Relaxed structures from a DFT study of an adlayer of atomic N on Mo/Si-terminated tetragonal MoSi2(110)

They can include metastable forms and reference structures, such as a clean host or a free molecule. Learned potentials proposed many of the starting structures, and made any amorphous part.

A slab (Mo28N10Si56), relaxed in rev-vdW-DF2 with the first 42 atoms held:
94
Lattice="12.0174 0 0 -6.0044 10.4182 0 0 0 22.5" pbc="T T F"
Si 10.746 0.245 6
Mo 8.155 0.744 6
Si 5.564 1.243 6
Si 3.021 1.733 6
Mo 0.43 2.232 6
Si 9.857 2.732 6
Si 7.314 3.222 6
Mo 4.723 3.721 6
Si 2.132 4.22 6
Si -0.411 4.71 6
Mo -3.002 5.209 6
Si 6.424 5.708 6
Si 3.881 6.198 6
Mo 1.29 6.697 6
Si -1.301 7.197 6
Si -3.844 7.686 6
Mo 5.583 8.186 6
Si 2.992 8.685 6
Si 0.449 9.175 6
Mo -2.142 9.674 6
Si -4.733 10.173 6
Mo 0 0 8.274
Si 9.426 0.499 8.274
Si 6.884 0.989 8.274
Mo 4.293 1.488 8.274
Si 1.702 1.988 8.274
Si -0.841 2.477 8.274
Mo 8.585 2.977 8.274
Si 5.994 3.476 8.274
Si 3.451 3.966 8.274
Mo 0.86 4.465 8.274
Si -1.731 4.964 8.274
Si 7.744 5.454 8.274
Mo 5.153 5.953 8.274
Si 2.562 6.452 8.274
Si 0.019 6.942 8.274
Mo -2.572 7.441 8.274
Si 6.854 7.941 8.274
Si 4.312 8.431 8.274
Mo 1.721 8.93 8.274
Si -0.871 9.429 8.274
Si -3.413 9.919 8.274
Si 5.551 1.262 10.494
Si 2.998 1.724 10.508
Mo 0.435 2.241 10.518
Mo 4.716 3.71 10.507
Si 2.147 4.231 10.514
Si -0.422 4.71 10.542
Mo 1.306 6.704 10.55
Si -1.282 7.193 10.506
Mo 5.61 8.164 10.504
Si 0.411 9.175 10.48
Mo -2.129 9.691 10.47
Si -4.729 10.138 10.535
Si 10.763 0.207 10.634
Mo 8.167 0.74 10.565
Si 9.861 2.727 10.576
Si 7.294 3.217 10.567
Mo 9.01 5.197 10.607
Si 6.406 5.718 10.639
Si 3.88 6.252 10.587
Si -3.858 7.692 10.589
Si 3.032 8.698 10.6
Mo 1.578 9.19 12.623
Mo 4.202 1.519 12.681
Si 1.645 2.167 12.732
Mo 8.494 2.861 12.715
Si 3.444 3.823 12.726
Mo 0.896 4.504 12.744
Si -0.013 6.819 12.734
Mo -2.443 7.492 12.743
Si -0.883 9.649 12.714
Si -3.489 9.687 12.693
Mo 0.129 0.028 12.791
Si 6.683 1.107 12.772
Si -0.988 2.278 12.781
Si -1.709 5.061 12.834
Mo 5.004 5.908 12.764
Si 2.519 6.658 12.84
Si 5.82 3.441 12.946
Si 7.586 5.501 12.889
Si 9.283 0.553 13.143
Si 6.55 7.951 13.333
N 2.188 0.751 13.568
N 2.803 5.138 13.632
N -0.559 8.2 13.628
N -0.852 3.782 13.68
N 7.213 4.08 13.82
N 7.93 6.95 13.754
N 2.446 7.901 14.047
N 4.456 9.999 13.954
N 7.784 0.68 14.057
N 5.257 7.285 14.329
Si 4.023 8.401 14.27

A slab (Mo28N10Si56), relaxed in rev-vdW-DF2 with the first 42 atoms held:
94
Lattice="12.0174 0 0 -6.0044 10.4182 0 0 0 22.5" pbc="T T F"
Si 10.746 0.245 6
Mo 8.155 0.744 6
Si 5.564 1.243 6
Si 3.021 1.733 6
Mo 0.43 2.232 6
Si 9.857 2.732 6
Si 7.314 3.222 6
Mo 4.723 3.721 6
Si 2.132 4.22 6
Si -0.411 4.71 6
Mo -3.002 5.209 6
Si 6.424 5.708 6
Si 3.881 6.198 6
Mo 1.29 6.697 6
Si -1.301 7.197 6
Si -3.844 7.686 6
Mo 5.583 8.186 6
Si 2.992 8.685 6
Si 0.449 9.175 6
Mo -2.142 9.674 6
Si -4.733 10.173 6
Mo 0 0 8.274
Si 9.426 0.499 8.274
Si 6.884 0.989 8.274
Mo 4.293 1.488 8.274
Si 1.702 1.988 8.274
Si -0.841 2.477 8.274
Mo 8.585 2.977 8.274
Si 5.994 3.476 8.274
Si 3.451 3.966 8.274
Mo 0.86 4.465 8.274
Si -1.731 4.964 8.274
Si 7.744 5.454 8.274
Mo 5.153 5.953 8.274
Si 2.562 6.452 8.274
Si 0.019 6.942 8.274
Mo -2.572 7.441 8.274
Si 6.854 7.941 8.274
Si 4.312 8.431 8.274
Mo 1.721 8.93 8.274
Si -0.871 9.429 8.274
Si -3.413 9.919 8.274
Mo 8.193 0.718 10.543
Si 2.994 1.759 10.501
Mo 0.435 2.243 10.492
Si 9.876 2.694 10.536
Mo 4.686 3.728 10.482
Si 2.151 4.246 10.521
Si -0.426 4.7 10.513
Mo 1.272 6.699 10.514
Si -1.282 7.202 10.488
Mo 5.628 8.159 10.512
Si 0.42 9.2 10.492
Mo -2.134 9.71 10.49
Si -4.732 10.163 10.529
Si 10.749 0.2 10.626
Si 5.574 1.276 10.613
Si 7.274 3.19 10.641
Mo 9.009 5.186 10.598
Si 6.416 5.665 10.631
Si 3.883 6.238 10.568
Si -3.862 7.694 10.555
Si 3.036 8.666 10.621
Mo 4.154 1.513 12.748
Si 1.704 2.248 12.685
Mo 8.619 2.933 12.723
Mo 0.804 4.508 12.688
Mo -2.462 7.527 12.725
Mo 1.591 9.112 12.655
Si -3.486 9.749 12.693
Si -0.888 9.663 12.739
Mo 0.109 0.055 12.769
Si -0.947 2.285 12.752
Si 3.442 4.014 12.797
Si -1.667 5.161 12.76
Mo 5.083 5.906 12.765
Si 2.524 6.283 12.812
Si 0.044 6.855 12.75
Si 7.75 5.521 12.902
Si 9.198 0.59 13.11
Si 6.718 1.346 13.127
Si 6.515 8.054 13.182
N 2.135 0.813 13.556
N -1.046 3.796 13.634
N -0.635 8.181 13.642
Si 6.033 3.874 13.686
N 7.857 7.059 13.658
N 4.369 9.966 13.844
N 2.468 7.674 13.879
N 7.664 0.19 14.022
N 5.518 2.268 14.021
N 7.71 4.184 14.047
N 5.264 7.319 14.226
Si 3.978 8.361 14.165

A slab (Mo28N10Si56), relaxed in rev-vdW-DF2 with the first 42 atoms held:
94
Lattice="12.0174 0 0 -6.0044 10.4182 0 0 0 22.5" pbc="T T F"
Si 10.746 0.245 6
Mo 8.155 0.744 6
Si 5.564 1.243 6
Si 3.021 1.733 6
Mo 0.43 2.232 6
Si 9.857 2.732 6
Si 7.314 3.222 6
Mo 4.723 3.721 6
Si 2.132 4.22 6
Si -0.411 4.71 6
Mo -3.002 5.209 6
Si 6.424 5.708 6
Si 3.881 6.198 6
Mo 1.29 6.697 6
Si -1.301 7.197 6
Si -3.844 7.686 6
Mo 5.583 8.186 6
Si 2.992 8.685 6
Si 0.449 9.175 6
Mo -2.142 9.674 6
Si -4.733 10.173 6
Mo 0 0 8.274
Si 9.426 0.499 8.274
Si 6.884 0.989 8.274
Mo 4.293 1.488 8.274
Si 1.702 1.988 8.274
Si -0.841 2.477 8.274
Mo 8.585 2.977 8.274
Si 5.994 3.476 8.274
Si 3.451 3.966 8.274
Mo 0.86 4.465 8.274
Si -1.731 4.964 8.274
Si 7.744 5.454 8.274
Mo 5.153 5.953 8.274
Si 2.562 6.452 8.274
Si 0.019 6.942 8.274
Mo -2.572 7.441 8.274
Si 6.854 7.941 8.274
Si 4.312 8.431 8.274
Mo 1.721 8.93 8.274
Si -0.871 9.429 8.274
Si -3.413 9.919 8.274
Mo 8.162 0.729 10.545
Si 5.536 1.258 10.5
Si 3.009 1.742 10.539
Mo 0.446 2.248 10.512
Mo 4.714 3.716 10.523
Si 2.163 4.234 10.525
Si -0.414 4.709 10.533
Mo 1.278 6.698 10.529
Si -1.295 7.191 10.496
Mo 5.61 8.169 10.522
Si 0.417 9.173 10.486
Mo -2.146 9.677 10.472
Si -4.727 10.151 10.539
Si 10.762 0.201 10.637
Si 9.874 2.713 10.553
Si 7.29 3.193 10.567
Mo 9.017 5.178 10.597
Si 6.41 5.697 10.61
Si 3.873 6.24 10.571
Si -3.872 7.686 10.574
Si 3.021 8.694 10.634
Mo 1.562 9.129 12.648
Si 6.689 1.125 12.744
Mo 4.225 1.551 12.746
Si 1.625 2.221 12.733
Mo 8.539 2.821 12.699
Mo 0.84 4.528 12.729
Mo 5.074 6.009 12.733
Si -0.009 6.843 12.735
Mo -2.485 7.481 12.722
Si -0.884 9.665 12.674
Si -3.436 9.764 12.715
Mo 0.144 0.07 12.8
Si -1.013 2.288 12.792
Si -1.726 5.074 12.831
Si 7.716 5.358 12.838
Si 2.514 6.462 12.849
Si 3.344 4.173 12.909
Si 9.253 0.515 13.116
Si 5.75 3.554 13.157
Si 6.549 8.085 13.278
N 2.135 0.812 13.591
N 7.775 6.905 13.562
N -0.631 8.21 13.613
N -0.886 3.796 13.694
N 7.288 4.01 13.847
N 7.771 0.696 14.043
N 2.448 7.773 14.027
N 4.444 10.007 13.951
N 4.251 3.195 14.066
Si 3.995 8.396 14.171
N 5.273 7.331 14.273

A slab (Mo28N14Si56), relaxed in rev-vdW-DF2 with the first 42 atoms held:
98
Lattice="12.0174 0 0 -6.0044 10.4182 0 0 0 22.5" pbc="T T F"
Si 10.746 0.245 6
Mo 8.155 0.744 6
Si 5.564 1.243 6
Si 3.021 1.733 6
Mo 0.43 2.232 6
Si 9.857 2.732 6
Si 7.314 3.222 6
Mo 4.723 3.721 6
Si 2.132 4.22 6
Si -0.411 4.71 6
Mo -3.002 5.209 6
Si 6.424 5.708 6
Si 3.881 6.198 6
Mo 1.29 6.697 6
Si -1.301 7.197 6
Si -3.844 7.686 6
Mo 5.583 8.186 6
Si 2.992 8.685 6
Si 0.449 9.175 6
Mo -2.142 9.674 6
Si -4.733 10.173 6
Mo 0 0 8.274
Si 9.426 0.499 8.274
Si 6.884 0.989 8.274
Mo 4.293 1.488 8.274
Si 1.702 1.988 8.274
Si -0.841 2.477 8.274
Mo 8.585 2.977 8.274
Si 5.994 3.476 8.274
Si 3.451 3.966 8.274
Mo 0.86 4.465 8.274
Si -1.731 4.964 8.274
Si 7.744 5.454 8.274
Mo 5.153 5.953 8.274
Si 2.562 6.452 8.274
Si 0.019 6.942 8.274
Mo -2.572 7.441 8.274
Si 6.854 7.941 8.274
Si 4.312 8.431 8.274
Mo 1.721 8.93 8.274
Si -0.871 9.429 8.274
Si -3.413 9.919 8.274
Mo 9.005 5.19 10.419
Mo 8.105 0.764 10.468
Si 5.568 1.24 10.466
Mo 0.493 2.228 10.491
Si 7.318 3.258 10.517
Mo 4.726 3.748 10.515
Si -0.425 4.652 10.475
Si -1.321 7.164 10.514
Mo 5.572 8.199 10.46
Si 0.434 9.176 10.522
Si 10.76 0.267 10.629
Si 3.017 1.772 10.557
Si 9.884 2.667 10.582
Si 2.141 4.225 10.588
Si 6.458 5.742 10.619
Si 3.913 6.242 10.619
Mo 1.283 6.709 10.567
Si -3.892 7.648 10.579
Mo -2.138 9.647 10.57
Si -4.719 10.167 10.561
Si 3.036 8.777 10.67
Si -1.798 4.873 12.498
Si 6.827 0.997 12.703
Mo 4.325 1.456 12.722
Mo 8.574 2.837 12.719
Si 5.97 3.356 12.687
Si -0.125 6.694 12.68
Mo 0.057 -0.001 12.795
Mo 0.686 4.398 12.786
Mo 5.274 5.905 12.816
Si 2.761 6.689 12.827
Mo -2.672 7.226 12.77
Mo 1.649 9.105 12.751
Si -3.464 9.88 12.78
Si -0.895 9.359 12.913
Si 3.496 4.23 13.067
N 10.39 1.588 13.233
Si 1.361 1.988 13.183
N 2.97 2.66 13.51
N -4.563 8.763 13.5
Si 9.414 0.237 13.577
N 2.191 5.281 13.643
N 6.917 4.391 13.668
N -0.833 7.84 13.739
N -2.079 10.323 13.85
N 7.888 0.87 14.102
Si -1.22 2.993 14.129
N 2.671 7.927 14.074
Si 4.383 8.009 14.052
N 4.756 9.668 14.12
N 0.449 3.013 14.311
Si 8.393 4.85 14.364
Si 7.121 7.452 14.468
N -3.517 6.508 14.651
N 5.556 6.97 14.737
N 9.399 3.6 14.867

A slab (Mo28N14Si56), relaxed in rev-vdW-DF2 with the first 42 atoms held:
98
Lattice="12.0174 0 0 -6.0044 10.4182 0 0 0 22.5" pbc="T T F"
Si 10.746 0.245 6
Mo 8.155 0.744 6
Si 5.564 1.243 6
Si 3.021 1.733 6
Mo 0.43 2.232 6
Si 9.857 2.732 6
Si 7.314 3.222 6
Mo 4.723 3.721 6
Si 2.132 4.22 6
Si -0.411 4.71 6
Mo -3.002 5.209 6
Si 6.424 5.708 6
Si 3.881 6.198 6
Mo 1.29 6.697 6
Si -1.301 7.197 6
Si -3.844 7.686 6
Mo 5.583 8.186 6
Si 2.992 8.685 6
Si 0.449 9.175 6
Mo -2.142 9.674 6
Si -4.733 10.173 6
Mo 0 0 8.274
Si 9.426 0.499 8.274
Si 6.884 0.989 8.274
Mo 4.293 1.488 8.274
Si 1.702 1.988 8.274
Si -0.841 2.477 8.274
Mo 8.585 2.977 8.274
Si 5.994 3.476 8.274
Si 3.451 3.966 8.274
Mo 0.86 4.465 8.274
Si -1.731 4.964 8.274
Si 7.744 5.454 8.274
Mo 5.153 5.953 8.274
Si 2.562 6.452 8.274
Si 0.019 6.942 8.274
Mo -2.572 7.441 8.274
Si 6.854 7.941 8.274
Si 4.312 8.431 8.274
Mo 1.721 8.93 8.274
Si -0.871 9.429 8.274
Si -3.413 9.919 8.274
Mo -3.009 5.222 10.426
Mo 8.125 0.751 10.531
Si 5.595 1.252 10.48
Si 2.997 1.729 10.542
Mo 0.458 2.245 10.461
Si 7.342 3.259 10.52
Mo 4.729 3.74 10.519
Si -0.431 4.668 10.463
Mo 1.273 6.694 10.476
Si -1.299 7.186 10.482
Mo 5.596 8.205 10.468
Si 10.704 0.27 10.552
Si 9.886 2.698 10.584
Si 2.101 4.256 10.603
Si 6.452 5.761 10.55
Si 3.01 8.678 10.62
Si 0.446 9.166 10.566
Mo -2.134 9.662 10.588
Si -4.733 10.206 10.614
Si 3.904 6.273 10.664
Si -3.873 7.674 10.671
Si -1.771 4.923 12.504
Si 6.029 3.3 12.649
Si -0.047 6.719 12.601
Mo 11.894 0.072 12.724
Mo 4.36 1.514 12.697
Mo 8.567 2.939 12.717
Si 3.415 3.887 12.666
Si 6.785 0.75 12.808
Mo 0.681 4.454 12.763
Mo -2.495 7.319 12.788
Mo 1.724 8.822 12.761
Mo 5.302 5.799 12.859
Si -1.064 9.56 12.947
Si -3.663 9.952 12.926
Si 1.187 2.013 13.304
Si 9.175 0.491 13.435
N 10.414 1.643 13.367
N 2.816 2.515 13.537
N 4.084 9.469 13.486
N 6.898 4.493 13.583
N -0.443 8.085 13.572
N -4.943 9.026 13.575
N 3.552 5.277 13.673
N -2.315 10.319 13.946
Si 6.811 7.416 13.998
Si 4.11 7.847 14.006
N 7.828 1.339 14.097
Si 2.033 5.994 14.097
Si -1.263 3.109 14.207
Si 8.382 5.019 14.273
N 2.415 7.634 14.327
N 0.398 3.131 14.43
N -3.659 6.707 14.4
N 9.366 3.799 14.885
N 5.378 7.129 14.851

A slab (Mo28N14Si56), relaxed in rev-vdW-DF2 with the first 42 atoms held:
98
Lattice="12.0174 0 0 -6.0044 10.4182 0 0 0 22.5" pbc="T T F"
Si 10.746 0.245 6
Mo 8.155 0.744 6
Si 5.564 1.243 6
Si 3.021 1.733 6
Mo 0.43 2.232 6
Si 9.857 2.732 6
Si 7.314 3.222 6
Mo 4.723 3.721 6
Si 2.132 4.22 6
Si -0.411 4.71 6
Mo -3.002 5.209 6
Si 6.424 5.708 6
Si 3.881 6.198 6
Mo 1.29 6.697 6
Si -1.301 7.197 6
Si -3.844 7.686 6
Mo 5.583 8.186 6
Si 2.992 8.685 6
Si 0.449 9.175 6
Mo -2.142 9.674 6
Si -4.733 10.173 6
Mo 0 0 8.274
Si 9.426 0.499 8.274
Si 6.884 0.989 8.274
Mo 4.293 1.488 8.274
Si 1.702 1.988 8.274
Si -0.841 2.477 8.274
Mo 8.585 2.977 8.274
Si 5.994 3.476 8.274
Si 3.451 3.966 8.274
Mo 0.86 4.465 8.274
Si -1.731 4.964 8.274
Si 7.744 5.454 8.274
Mo 5.153 5.953 8.274
Si 2.562 6.452 8.274
Si 0.019 6.942 8.274
Mo -2.572 7.441 8.274
Si 6.854 7.941 8.274
Si 4.312 8.431 8.274
Mo 1.721 8.93 8.274
Si -0.871 9.429 8.274
Si -3.413 9.919 8.274
Si 10.697 0.28 10.532
Mo 8.129 0.769 10.502
Si 5.6 1.248 10.464
Si 2.992 1.678 10.537
Mo 0.448 2.245 10.474
Si 7.317 3.28 10.53
Mo 4.686 3.699 10.534
Si -0.411 4.67 10.493
Mo -2.999 5.229 10.457
Mo 1.325 6.699 10.514
Si -1.297 7.202 10.496
Mo 5.599 8.199 10.468
Si 0.463 9.174 10.525
Mo -2.11 9.643 10.511
Si 9.862 2.699 10.593
Si 2.119 4.19 10.579
Si 3.905 6.254 10.623
Si 3.046 8.722 10.595
Si -4.747 10.204 10.608
Si 6.452 5.762 10.699
Si -3.868 7.684 10.691
Si -1.745 4.935 12.534
Si -0.023 6.685 12.575
Mo 11.832 0.095 12.722
Mo 4.356 1.366 12.669
Mo 8.503 2.923 12.736
Si 5.935 3.28 12.674
Mo 1.713 8.94 12.703
Si 6.826 0.879 12.787
Si 3.423 3.67 12.761
Mo 0.777 4.472 12.802
Mo 5.069 5.845 12.792
Si 2.576 6.424 12.837
Mo -2.367 7.448 12.848
Si -0.879 9.549 12.806
Si -3.816 9.797 12.904
N 10.402 1.691 13.373
Si 1.183 1.943 13.399
N -0.333 8.071 13.514
Si 9.189 0.546 13.595
N 2.845 2.236 13.58
N -5.155 9.039 13.649
N 4.061 9.519 13.564
N 6.82 4.323 13.69
N 2.822 4.947 13.681
N -2.365 9.786 13.797
Si 6.691 7.375 13.896
Si -1.196 3.198 14.095
N 2.314 7.602 14.126
Si 4.009 7.896 14.084
N 7.8 1.311 14.202
Si 8.259 5.042 14.201
N -3.767 6.723 14.272
N 0.455 3.155 14.433
N 9.409 3.92 14.718
N 5.258 7.008 14.759

A slab (Mo28N14Si56), relaxed in rev-vdW-DF2 with the first 42 atoms held:
98
Lattice="12.0174 0 0 -6.0044 10.4182 0 0 0 22.5" pbc="T T F"
Si 10.746 0.245 6
Mo 8.155 0.744 6
Si 5.564 1.243 6
Si 3.021 1.733 6
Mo 0.43 2.232 6
Si 9.857 2.732 6
Si 7.314 3.222 6
Mo 4.723 3.721 6
Si 2.132 4.22 6
Si -0.411 4.71 6
Mo -3.002 5.209 6
Si 6.424 5.708 6
Si 3.881 6.198 6
Mo 1.29 6.697 6
Si -1.301 7.197 6
Si -3.844 7.686 6
Mo 5.583 8.186 6
Si 2.992 8.685 6
Si 0.449 9.175 6
Mo -2.142 9.674 6
Si -4.733 10.173 6
Mo 0 0 8.274
Si 9.426 0.499 8.274
Si 6.884 0.989 8.274
Mo 4.293 1.488 8.274
Si 1.702 1.988 8.274
Si -0.841 2.477 8.274
Mo 8.585 2.977 8.274
Si 5.994 3.476 8.274
Si 3.451 3.966 8.274
Mo 0.86 4.465 8.274
Si -1.731 4.964 8.274
Si 7.744 5.454 8.274
Mo 5.153 5.953 8.274
Si 2.562 6.452 8.274
Si 0.019 6.942 8.274
Mo -2.572 7.441 8.274
Si 6.854 7.941 8.274
Si 4.312 8.431 8.274
Mo 1.721 8.93 8.274
Si -0.871 9.429 8.274
Si -3.413 9.919 8.274
Mo 9.014 5.205 10.393
Mo 8.126 0.753 10.493
Si 5.592 1.242 10.489
Si 3.024 1.731 10.537
Mo 0.489 2.261 10.494
Si 7.345 3.262 10.512
Mo 4.736 3.724 10.527
Si -0.434 4.719 10.483
Si 6.465 5.729 10.539
Si -3.911 7.667 10.55
Mo 5.564 8.205 10.487
Si 0.422 9.175 10.46
Si 10.748 0.281 10.637
Si 9.897 2.687 10.575
Si 2.105 4.239 10.607
Si 3.915 6.255 10.618
Mo 1.299 6.727 10.582
Si -1.328 7.189 10.583
Si 3.034 8.746 10.568
Mo -2.144 9.655 10.583
Si -4.744 10.188 10.591
Si -1.834 4.949 12.5
Mo 8.589 2.925 12.722
Si 6.05 3.327 12.655
Si 3.468 3.784 12.674
Mo -2.847 7.284 12.73
Mo 1.546 9.049 12.705
Mo 11.972 0.07 12.807
Si 6.913 1.005 12.828
Mo 4.456 1.346 12.753
Mo 0.634 4.549 12.78
Mo 5.379 5.892 12.785
Si 2.401 6.282 12.935
Si -3.611 9.988 12.852
Si -0.313 6.801 12.976
Si -1.254 9.178 13.087
Si 1.281 2.038 13.242
N 10.396 1.654 13.287
N -4.655 8.793 13.486
Si 9.28 0.365 13.624
N 2.926 2.444 13.573
N 6.933 4.528 13.578
N 3.642 5.211 13.579
N 2.757 7.781 13.674
Si 4.432 8.055 13.841
N 0.062 8.301 13.823
N -2.265 10.325 13.971
Si -1.237 3.089 14.147
N 4.617 9.726 14.093
N 7.948 1.373 14.187
N 0.442 3.204 14.306
Si 8.404 5 14.352
Si 7.052 7.543 14.536
N -3.557 6.641 14.732
N 5.487 7.054 14.742
N 9.409 3.761 14.867

A slab (Mo28N15Si56), relaxed in rev-vdW-DF2 with the first 42 atoms held:
99
Lattice="12.0174 0 0 -6.0044 10.4182 0 0 0 22.5" pbc="T T F"
Si 10.746 0.245 6
Mo 8.155 0.744 6
Si 5.564 1.243 6
Si 3.021 1.733 6
Mo 0.43 2.232 6
Si 9.857 2.732 6
Si 7.314 3.222 6
Mo 4.723 3.721 6
Si 2.132 4.22 6
Si -0.411 4.71 6
Mo -3.002 5.209 6
Si 6.424 5.708 6
Si 3.881 6.198 6
Mo 1.29 6.697 6
Si -1.301 7.197 6
Si -3.844 7.686 6
Mo 5.583 8.186 6
Si 2.992 8.685 6
Si 0.449 9.175 6
Mo -2.142 9.674 6
Si -4.733 10.173 6
Mo 0 0 8.274
Si 9.426 0.499 8.274
Si 6.884 0.989 8.274
Mo 4.293 1.488 8.274
Si 1.702 1.988 8.274
Si -0.841 2.477 8.274
Mo 8.585 2.977 8.274
Si 5.994 3.476 8.274
Si 3.451 3.966 8.274
Mo 0.86 4.465 8.274
Si -1.731 4.964 8.274
Si 7.744 5.454 8.274
Mo 5.153 5.953 8.274
Si 2.562 6.452 8.274
Si 0.019 6.942 8.274
Mo -2.572 7.441 8.274
Si 6.854 7.941 8.274
Si 4.312 8.431 8.274
Mo 1.721 8.93 8.274
Si -0.871 9.429 8.274
Si -3.413 9.919 8.274
Si 0.425 9.173 10.443
Mo 8.186 0.708 10.547
Si 5.589 1.237 10.5
Mo 0.445 2.229 10.46
Si 9.898 2.709 10.469
Si 7.319 3.292 10.534
Mo -2.991 5.188 10.459
Si -1.334 7.197 10.519
Si -3.906 7.705 10.497
Mo 5.566 8.205 10.472
Mo -2.085 9.665 10.496
Si 10.773 0.274 10.56
Si 3.011 1.689 10.643
Mo 4.698 3.693 10.584
Si 2.078 4.198 10.609
Si -0.432 4.663 10.571
Si 3.887 6.237 10.604
Mo 1.279 6.733 10.551
Si 3.022 8.711 10.554
Si -4.691 10.146 10.56
Si 6.447 5.768 10.743
Mo 8.686 2.909 12.602
Mo -2.836 7.329 12.607
Mo 0.184 0.195 12.742
Si 6.102 3.348 12.729
Si 3.394 3.839 12.721
Si -1.824 5.024 12.703
Si 2.474 6.617 12.742
Si -0.256 6.811 12.727
Si 6.945 1.158 12.769
Mo 4.482 1.289 12.786
Mo 0.774 4.611 12.833
Mo 1.332 9.179 12.811
Mo 5.025 5.872 12.868
Si 9.503 0.471 12.981
Si -1.391 9.238 13.011
N 10.562 1.788 13.315
N -4.498 8.813 13.39
N 4.609 9.655 13.384
N 2.899 5.205 13.63
N -0.106 8.248 13.707
N 3.201 2.538 13.819
N 2.536 7.949 13.841
N 8.05 0.351 13.941
Si 6.74 7.357 13.885
Si 4.232 8.087 13.857
Si -1.01 3.236 14.049
N 6.127 4.5 14.03
Si 7.86 4.773 14.001
N 8.159 6.441 14.178
N 9.521 4.121 14.294
Si -3.689 9.975 14.307
N -2.06 10.277 14.255
Si 1.636 2.329 14.367
N 1.148 0.741 14.563
N 0.527 3.528 14.726
N 5.335 7.26 14.814

A slab (Mo28N15Si56), relaxed in rev-vdW-DF2 with the first 42 atoms held:
99
Lattice="12.0174 0 0 -6.0044 10.4182 0 0 0 22.5" pbc="T T F"
Si 10.746 0.245 6
Mo 8.155 0.744 6
Si 5.564 1.243 6
Si 3.021 1.733 6
Mo 0.43 2.232 6
Si 9.857 2.732 6
Si 7.314 3.222 6
Mo 4.723 3.721 6
Si 2.132 4.22 6
Si -0.411 4.71 6
Mo -3.002 5.209 6
Si 6.424 5.708 6
Si 3.881 6.198 6
Mo 1.29 6.697 6
Si -1.301 7.197 6
Si -3.844 7.686 6
Mo 5.583 8.186 6
Si 2.992 8.685 6
Si 0.449 9.175 6
Mo -2.142 9.674 6
Si -4.733 10.173 6
Mo 0 0 8.274
Si 9.426 0.499 8.274
Si 6.884 0.989 8.274
Mo 4.293 1.488 8.274
Si 1.702 1.988 8.274
Si -0.841 2.477 8.274
Mo 8.585 2.977 8.274
Si 5.994 3.476 8.274
Si 3.451 3.966 8.274
Mo 0.86 4.465 8.274
Si -1.731 4.964 8.274
Si 7.744 5.454 8.274
Mo 5.153 5.953 8.274
Si 2.562 6.452 8.274
Si 0.019 6.942 8.274
Mo -2.572 7.441 8.274
Si 6.854 7.941 8.274
Si 4.312 8.431 8.274
Mo 1.721 8.93 8.274
Si -0.871 9.429 8.274
Si -3.413 9.919 8.274
Si 10.681 0.306 10.447
Mo 0.441 2.247 10.441
Mo 8.178 0.756 10.479
Si 5.634 1.259 10.499
Mo 4.707 3.675 10.51
Si -0.412 4.652 10.529
Mo 9.009 5.199 10.535
Mo 1.313 6.687 10.502
Si -1.28 7.213 10.512
Si -3.844 7.65 10.541
Si -4.732 10.238 10.461
Si 3.016 1.707 10.563
Si 9.869 2.717 10.613
Si 7.322 3.191 10.558
Si 2.131 4.161 10.563
Si 6.405 5.704 10.577
Si 3.889 6.247 10.578
Mo 5.673 8.162 10.587
Si 3.002 8.724 10.611
Si 0.416 9.197 10.552
Mo -2.226 9.663 10.592
Si -0.016 6.758 12.631
N 6.786 8.596 12.635
Mo 5.748 10.358 12.571
Mo 4.63 1.184 12.742
Si 3.597 3.675 12.729
Mo 0.892 4.46 12.742
Si -1.624 4.995 12.712
Si 7.539 5.232 12.729
Mo 4.992 5.77 12.74
Si 2.481 6.454 12.743
Mo 8.524 2.931 12.833
Si 6.058 3.272 12.774
Mo -2.423 7.35 12.766
Mo 1.549 9.062 12.756
Si -3.67 9.68 12.863
Si 9.135 0.551 13.318
N 3.992 9.47 13.312
N 10.594 1.489 13.383
N -0.436 8.179 13.498
N 1.352 0.503 13.614
N 2.975 5.022 13.56
N 3.389 2.372 13.813
Si -0.862 2.994 13.849
Si 6.711 7.335 13.817
N 8.145 6.403 13.864
Si 3.985 7.91 13.949
Si 6.693 0.689 13.981
Si 1.775 2.048 14.015
N -2.244 4.02 14.029
N 2.284 7.637 14.021
N -2.952 8.825 14.216
N 8.112 1.573 14.343
Si -1.362 9.382 14.256
N 0.673 3.188 14.536
N 5.283 7.14 14.681
N 5.268 0.363 14.901
